Relaxed surfaces of MgSiN2 (Pna21)

Miller indices refer to the conventional cell with roughly a = 5.3 Å, b = 6.5 Å, c = 5.0 Å. A slab's termination, or an adsorbate's site, needn't be the most stable one. Unless it was free, the lattice is the bulk crystal's, which may come from another functional.

A (100) slab (8 Mg, 16 N and 8 Si atoms), relaxed in r2SCAN+rVV10:
32
Lattice="4.9769 0 0 0 6.4469 0 0 0 23.3629" pbc="T T F"
N 4.501 5.482 7.202
Mg 2.492 5.609 7.241
N 4.209 2.593 7.58
Si 2.59 2.463 7.78
N 1.705 3.854 7.995
Mg 4.908 0.748 8.097
Si 4.924 4.113 8.06
N 2.015 0.961 8.303
N 4.546 4.211 9.825
Si 2.497 0.777 10.032
Mg 2.434 4.067 9.998
N 4.215 0.6 10.119
Si 4.969 5.624 10.745
N 1.721 5.835 10.664
Mg 4.917 2.421 10.757
N 2.042 2.22 10.911
N 4.53 5.443 12.452
Si 2.481 2.401 12.618
Mg 2.428 5.645 12.606
N 4.21 2.612 12.699
N 1.726 3.824 13.244
Si 0.008 4 13.331
Mg 4.922 0.843 13.365
N 2.058 0.987 13.538
N 4.503 4.185 15.06
Si 2.436 0.89 15.303
Mg 2.419 3.971 15.266
N 4.194 0.63 15.367
Si 0.101 5.687 15.583
N 1.72 5.816 15.783
Mg 0.003 2.386 16.122
N 2.013 2.258 16.161

A (010) slab (8 Mg, 16 N and 8 Si atoms), relaxed in r2SCAN+rVV10:
32
Lattice="4.9769 0 0 0 5.2634 0 0 0 25.9957" pbc="T T F"
N 4.503 4.715 7.171
Mg 2.478 4.786 7.323
N 1.704 2.89 7.573
Si 0.079 3.259 7.667
N 4.197 2.336 8.795
Mg 4.924 0.461 8.899
Si 2.464 2.232 8.968
N 2.04 0.547 9.146
N 2.041 3.178 10.395
Mg 4.906 3.058 10.635
Si 2.489 4.873 10.562
N 4.219 4.996 10.752
N 1.728 0.234 11.99
Si 4.976 0.345 12.182
Mg 2.424 2.162 12.188
N 4.528 2.029 12.403
N 4.528 4.661 13.592
Si 4.976 2.977 13.814
Mg 2.424 4.794 13.807
N 1.728 2.866 14.005
N 4.219 2.364 15.243
Mg 4.906 0.426 15.361
Si 2.489 2.241 15.434
N 2.041 0.546 15.601
N 2.04 3.178 16.85
Si 2.464 4.863 17.028
Mg 4.924 3.093 17.097
N 4.197 4.967 17.2
Si 0.079 0.627 18.328
N 1.704 0.258 18.423
Mg 2.478 2.154 18.673
N 4.503 2.083 18.825

A (110) slab (12 Mg, 24 N and 12 Si atoms), relaxed in r2SCAN+rVV10 with the first 16 atoms held:
48
Lattice="4.9769 0 0 0 8.3227 0 0 0 25.8967" pbc="T T F"
Mg 4.917 0.499 11.237
N 2.044 0.418 11.471
Si 2.49 7.05 11.633
N 4.219 6.973 11.844
N 1.73 3.134 12.24
Si 0.002 3.356 12.206
N 4.219 1.858 12.623
Si 2.49 1.636 12.656
N 1.73 6.342 13.018
Si 0.002 6.265 13.229
N 4.532 4.574 13.391
Mg 2.429 4.493 13.626
Mg 4.917 0.893 14.313
N 2.044 1.139 14.28
Mg 2.429 7.428 14.627
N 4.532 7.182 14.66
Mg 0.005 5.465 7.171
N 2.014 5.419 7.365
N 4.228 3.689 7.752
Si 2.601 3.945 7.877
N 1.72 8.146 8.186
Si 0.07 0 8.267
Si 2.467 6.663 8.528
N 4.209 6.846 8.458
N 1.736 3.012 8.943
Si 0.001 2.948 9.13
N 4.524 1.27 9.292
Mg 2.444 1.16 9.528
N 2.067 6.133 10.157
Mg 4.922 5.889 10.266
N 4.54 3.855 10.545
Mg 2.445 4.131 10.665
Mg 4.922 3.854 15.391
N 2.054 3.77 15.507
Si 2.495 2.086 15.725
N 4.222 1.992 15.869
N 1.721 6.491 16.299
Si 4.969 6.724 16.339
N 4.202 5.226 16.712
Si 2.466 4.982 16.791
N 1.727 1.372 17.11
Si 4.947 1.323 17.344
N 4.498 7.967 17.425
Mg 2.472 7.852 17.617
N 1.996 4.508 18.345
Mg 4.947 4.283 18.413
Mg 2.452 2.594 18.642
N 4.476 2.307 18.66

A (210) slab (20 Mg, 40 N and 20 Si atoms), relaxed in r2SCAN+rVV10 with the first 27 atoms held:
80
Lattice="4.9769 0 0 0 13.9268 0 0 0 25.9693" pbc="T T F"
Mg 4.917 3.884 10.963
N 2.044 4.129 11.004
N 4.532 7.674 11.16
N 1.73 9.474 11.321
Mg 2.429 7.528 11.36
Si 0.002 9.338 11.5
Si 2.49 13.038 12.033
N 1.73 0.666 12.074
Si 0.002 0.888 12.107
N 4.219 13.26 12.066
Si 2.49 4.587 12.64
N 4.219 4.452 12.819
Mg 4.917 6.398 12.78
N 2.044 6.251 12.98
N 4.532 9.797 13.136
Mg 2.429 10.041 13.176
Mg 4.917 11.842 13.4
N 2.044 12.087 13.441
N 4.532 1.705 13.596
Mg 2.429 1.559 13.796
N 1.73 3.505 13.757
Si 0.002 3.37 13.936
Si 2.49 7.069 14.47
N 4.219 7.291 14.503
N 1.73 8.624 14.51
Si 0.002 8.846 14.543
Si 2.49 12.545 15.077
N 4.215 11.245 7.181
N 1.744 12.599 7.207
Si 2.552 11.128 7.346
Si 0.124 12.59 7.53
N 4.241 2.536 7.943
Mg 4.963 4.484 7.939
Si 2.614 2.758 8.149
N 2.007 4.298 8.108
N 4.519 7.764 8.219
Mg 2.493 7.94 8.272
Mg 4.92 9.691 8.455
N 2.04 10.033 8.538
N 4.555 13.677 8.686
N 1.753 1.528 8.88
Mg 2.482 13.554 8.911
Si 0.022 1.429 9.033
Si 2.49 5.128 9.618
N 4.216 5.298 9.626
N 1.718 6.648 9.636
Si 4.95 6.904 9.621
Si 2.509 10.532 10.224
N 4.235 10.411 10.327
Mg 4.939 12.329 10.428
N 2.068 12.226 10.485
N 4.538 1.828 10.658
Mg 2.445 2.103 10.872
N 4.215 12.403 15.197
Mg 4.914 0.402 15.269
N 2.05 0.295 15.367
N 4.537 3.812 15.569
Mg 2.42 4.061 15.652
Mg 4.913 5.918 15.809
N 2.067 6.097 15.866
N 4.515 9.669 15.997
N 1.717 11.46 16.166
Mg 2.427 9.527 16.263
Si 4.953 11.338 16.399
Si 2.452 1.025 16.97
N 4.195 1.291 16.969
N 1.713 2.63 16.976
Si 4.961 2.821 17.002
Si 2.431 6.702 17.547
N 4.191 6.538 17.737
Mg 4.928 8.534 17.736
N 1.976 8.299 17.774
N 4.493 11.746 17.984
Mg 2.456 12.057 18.04
N 1.993 0.069 18.285
Mg 4.943 13.734 18.272
N 4.457 3.723 18.434
Si 0.074 5.288 18.434
Mg 2.443 3.582 18.62
N 1.707 5.469 18.579

A (120) slab (16 Mg, 32 N and 16 Si atoms), relaxed in r2SCAN+rVV10:
64
Lattice="4.9769 0 0 0 12.3441 0 0 0 23.9991" pbc="T T F"
N 1.732 12.195 7.154
N 1.985 3.241 7.356
Mg 4.969 2.985 7.479
Mg 0.009 6.055 7.503
N 1.724 8.925 7.539
N 2.01 6.102 7.712
Si 0.232 12.176 7.721
Si 0.129 9.126 7.784
Mg 2.424 1.463 8.134
N 4.496 10.655 8.14
N 4.197 7.809 8.233
Mg 2.469 10.685 8.207
Si 2.437 4.524 8.337
N 4.471 1.187 8.431
Si 2.447 7.593 8.359
N 4.198 4.556 8.596
N 1.711 4.394 9.954
Si 4.973 4.367 10.144
N 2.049 7.735 10.082
N 1.705 1.091 10.191
Si 4.962 1.309 10.151
Mg 4.915 7.462 10.239
Mg 4.927 10.634 10.275
N 2.049 10.617 10.371
N 4.505 2.829 10.856
N 4.199 0.019 11.013
Mg 2.402 2.825 11.058
Mg 2.419 5.905 11.057
Si 2.487 9.085 11.099
Si 2.467 12.177 11.088
N 4.502 5.7 11.211
N 4.218 9.054 11.344
N 1.729 8.9 12.655
N 2.014 12.254 12.788
Mg 4.891 2.785 12.941
Si 4.955 5.777 12.911
Si 4.975 8.869 12.9
Mg 4.908 12.049 12.942
N 1.711 5.591 12.986
N 2.017 2.781 13.143
N 4.537 7.337 13.628
Mg 2.438 7.32 13.724
Si 2.474 4.302 13.848
N 4.194 4.519 13.809
Mg 2.427 10.492 13.76
Si 2.485 1.243 13.856
N 4.538 10.22 13.917
N 4.199 1.216 14.045
N 1.71 1.054 15.403
N 1.982 4.423 15.569
Si 4.936 10.361 15.64
Si 4.926 1.086 15.662
Mg 4.958 7.269 15.792
N 1.709 10.145 15.766
Mg 4.913 4.147 15.865
N 2.007 7.299 15.859
Si 2.617 8.829 16.215
Si 2.72 5.778 16.278
N 4.498 11.852 16.287
Mg 2.48 2.625 16.521
N 4.213 9.03 16.46
Mg 2.498 11.899 16.496
N 4.473 2.369 16.644
N 4.221 5.759 16.845

A (110) slab (24 Mg, 48 N and 24 Si atoms), relaxed in r2SCAN+rVV10:
96
Lattice="4.9769 0 0 0 16.6453 0 0 0 26.9306" pbc="T T F"
Mg 4.949 13.967 7.222
N 1.976 14.314 7.179
N 4.475 12.036 7.537
Mg 2.456 12.377 7.501
Mg 0.006 0.331 8.217
Mg 4.941 8.949 8.199
N 2.016 0.339 8.415
N 1.985 8.762 8.453
Si 2.437 15.256 8.499
N 4.234 7.052 8.807
N 4.193 15.223 8.764
Si 2.602 7.301 8.916
Si 4.93 11.684 9.121
N 1.731 3.105 9.187
N 1.696 11.449 9.232
Si 2.45 1.549 9.505
N 4.202 1.822 9.462
Si 0.125 3.22 9.474
Si 2.478 10.007 9.638
N 4.199 10.155 9.638
N 1.751 6.327 9.983
N 1.709 14.664 10.008
Si 0.017 6.289 10.154
Si 4.968 14.548 10.171
N 4.541 4.583 10.308
N 4.514 12.871 10.387
Mg 2.471 4.463 10.485
Mg 2.408 12.828 10.574
N 2.058 1.153 11.193
Mg 4.919 0.822 11.259
Mg 4.922 9.242 11.296
N 2.043 9.439 11.275
N 4.552 7.161 11.614
N 4.507 15.494 11.606
Mg 2.421 15.727 11.556
Mg 2.441 7.449 11.666
Mg 4.942 3.835 12.297
Mg 4.906 12.156 12.28
N 2.06 3.772 12.466
N 2.035 12.049 12.532
Si 2.497 2.054 12.621
Si 2.491 10.381 12.699
N 4.231 1.996 12.827
N 4.22 10.279 12.923
Si 4.963 15.004 13.228
N 1.739 6.461 13.291
Si 0.014 6.688 13.255
N 1.714 14.784 13.267
N 4.227 5.188 13.639
Si 2.502 4.961 13.675
Si 2.475 13.291 13.703
N 4.202 13.511 13.663
N 1.732 1.37 14.007
N 1.742 9.654 14.104
Si 0.003 1.269 14.231
Si 0.008 9.595 14.31
N 4.524 16.245 14.399
N 4.548 7.877 14.465
Mg 2.453 7.814 14.633
Mg 2.417 16.139 14.651
Mg 4.929 4.201 15.264
N 2.063 4.489 15.317
N 2.019 12.801 15.324
Mg 4.909 12.568 15.374
Mg 2.434 2.408 15.635
N 4.531 2.211 15.656
N 4.546 10.496 15.738
Mg 2.431 10.827 15.672
Mg 4.96 7.186 16.446
Mg 4.896 15.467 16.357
N 2.025 15.424 16.543
N 2.053 7.067 16.622
Si 2.505 5.361 16.777
Si 2.48 13.747 16.76
N 4.24 5.323 16.947
N 4.198 13.631 16.923
N 1.711 1.494 17.293
Si 4.966 1.642 17.292
Si 4.938 10.101 17.426
Si 2.614 8.43 17.457
N 1.714 9.827 17.469
N 4.185 0.2 17.699
N 4.219 8.545 17.744
Si 2.442 16.611 17.81
Si 0.113 4.348 18.015
N 1.745 4.597 18.124
N 1.705 13.072 18.167
Si 4.925 13.038 18.431
N 4.473 2.888 18.478
N 4.505 11.311 18.516
Mg 2.453 2.7 18.731
Mg 2.495 11.319 18.714
Mg 4.944 15.918 19.43
N 1.986 16.259 19.394
Mg 2.46 14.328 19.709
N 4.465 13.981 19.752

A (210) slab (40 Mg, 80 N and 40 Si atoms), relaxed in r2SCAN+rVV10:
160
Lattice="4.9769 0 0 0 27.8536 0 0 0 26.5763" pbc="T T F"
N 4.235 25.254 7.093
N 1.76 26.594 7.133
Si 2.607 25.194 7.404
Si 0.137 26.608 7.458
N 4.243 2.669 7.921
Mg 4.959 4.657 7.941
N 4.18 16.252 8.026
Mg 4.935 18.106 7.961
Si 2.616 2.895 8.126
N 1.999 4.425 8.12
N 1.974 18.019 8.121
N 4.528 21.68 8.143
Si 2.55 16.438 8.182
Mg 2.502 21.769 8.193
N 4.486 7.983 8.346
Mg 4.93 23.59 8.336
Mg 2.46 8.3 8.394
N 2.05 23.968 8.38
Mg 4.937 9.954 8.639
N 4.571 27.698 8.605
N 2.005 10.268 8.694
N 1.758 1.636 8.827
Mg 2.414 13.175 8.888
N 4.447 13.44 8.863
N 1.686 15.211 8.902
Mg 2.488 27.602 8.87
Si 0.026 1.542 8.982
Si 4.9 15.032 9.087
Si 2.472 18.926 9.55
N 4.204 19.157 9.548
N 1.717 20.482 9.544
Si 4.953 20.744 9.508
Si 2.488 5.277 9.617
N 4.211 5.42 9.645
N 1.706 6.776 9.682
Si 4.936 7.053 9.671
Si 2.523 24.441 10.099
N 4.244 24.32 10.187
Si 2.442 10.584 10.302
N 2.086 26.149 10.347
Mg 4.955 26.231 10.324
N 4.18 10.444 10.549
Mg 4.889 12.378 10.481
N 4.543 1.91 10.62
N 1.995 12.221 10.744
Mg 2.44 2.191 10.825
N 4.544 15.699 10.755
Mg 2.404 15.859 10.833
Mg 4.897 17.734 10.947
Mg 4.917 4.014 10.962
N 2.052 4.227 11.004
N 2.047 17.982 10.978
N 4.539 21.559 11.051
N 1.735 23.381 11.156
N 4.518 7.7 11.291
Mg 2.425 21.391 11.267
Mg 2.417 7.606 11.418
Si 4.973 23.209 11.357
N 1.701 9.497 11.491
Si 4.959 9.369 11.621
N 1.732 0.662 11.939
Si 2.496 26.953 11.912
N 4.221 27.201 11.919
Si 0.005 0.894 12.016
Si 2.472 13.038 12.179
N 1.706 14.579 12.243
Si 4.958 14.811 12.207
N 4.194 13.261 12.254
Si 2.484 18.482 12.613
Si 2.491 4.626 12.667
Mg 4.915 20.291 12.676
Mg 4.913 6.451 12.83
N 4.213 18.358 12.796
N 4.223 4.483 12.853
N 2.026 20.148 12.889
N 4.526 23.731 12.952
N 2.039 6.268 13.076
Mg 2.431 23.947 13.06
N 4.517 9.807 13.309
Mg 2.427 10.075 13.264
Mg 4.915 25.736 13.312
N 2.029 26.003 13.268
N 4.527 1.689 13.5
Mg 4.919 11.863 13.516
N 2.037 12.08 13.625
Mg 2.425 1.506 13.746
N 1.735 3.474 13.723
N 4.514 15.663 13.688
N 1.724 17.452 13.78
Si 0.003 3.331 13.909
Mg 2.427 15.52 13.901
Si 4.972 17.329 13.963
N 4.194 21.231 14.334
N 1.705 22.549 14.323
Si 2.469 20.999 14.369
Si 4.961 22.773 14.397
Si 2.494 7.063 14.56
N 4.221 7.294 14.637
N 1.732 8.609 14.657
Si 0.008 8.857 14.665
Si 2.471 26.442 14.955
N 4.19 26.313 15.085
Mg 4.906 0.351 15.158
Si 2.485 12.602 15.219
N 2.029 0.257 15.285
Mg 4.913 14.419 15.309
N 4.224 12.43 15.42
N 2.05 14.251 15.526
N 4.541 3.73 15.573
Mg 2.429 3.942 15.614
N 4.536 17.829 15.598
Mg 2.409 18.076 15.629
Mg 4.892 19.952 15.743
Mg 4.929 5.766 15.751
N 2.056 20.112 15.821
N 4.484 23.589 15.833
N 2.055 6.047 15.957
N 1.691 25.366 16.027
Mg 2.4 23.433 16.095
N 4.575 9.661 16.23
Mg 2.467 9.58 16.252
Si 4.93 25.227 16.274
N 1.756 11.49 16.389
Si 0.035 11.369 16.477
Si 2.448 0.904 16.905
N 4.194 1.181 16.894
N 1.723 2.537 16.931
Si 4.976 2.679 16.959
N 4.205 15.328 17.032
N 1.715 16.653 17.028
Si 4.961 16.884 17.026
Si 2.464 15.067 17.068
Si 2.411 20.779 17.489
Si 2.514 6.415 17.594
N 4.247 6.32 17.75
Mg 4.976 8.209 17.706
N 4.175 20.6 17.674
N 1.959 22.37 17.713
Mg 4.903 22.636 17.689
N 4.493 25.543 17.882
Mg 2.448 25.856 17.938
N 2.082 8.112 17.971
N 4.539 11.843 18.197
Mg 2.441 12.22 18.24
Mg 4.948 27.511 18.183
N 1.998 27.828 18.23
Mg 0.013 14.041 18.383
N 2.039 14.131 18.433
Si 0.062 19.372 18.395
N 4.487 3.532 18.456
Si 0.127 5.062 18.451
N 4.462 17.792 18.455
N 1.692 19.559 18.55
Mg 2.47 3.3 18.635
Mg 2.446 17.705 18.615
N 1.755 5.287 18.655
Si 2.625 9.202 19.119
Si 0.119 10.616 19.172
N 4.248 9.216 19.444
N 1.747 10.557 19.483
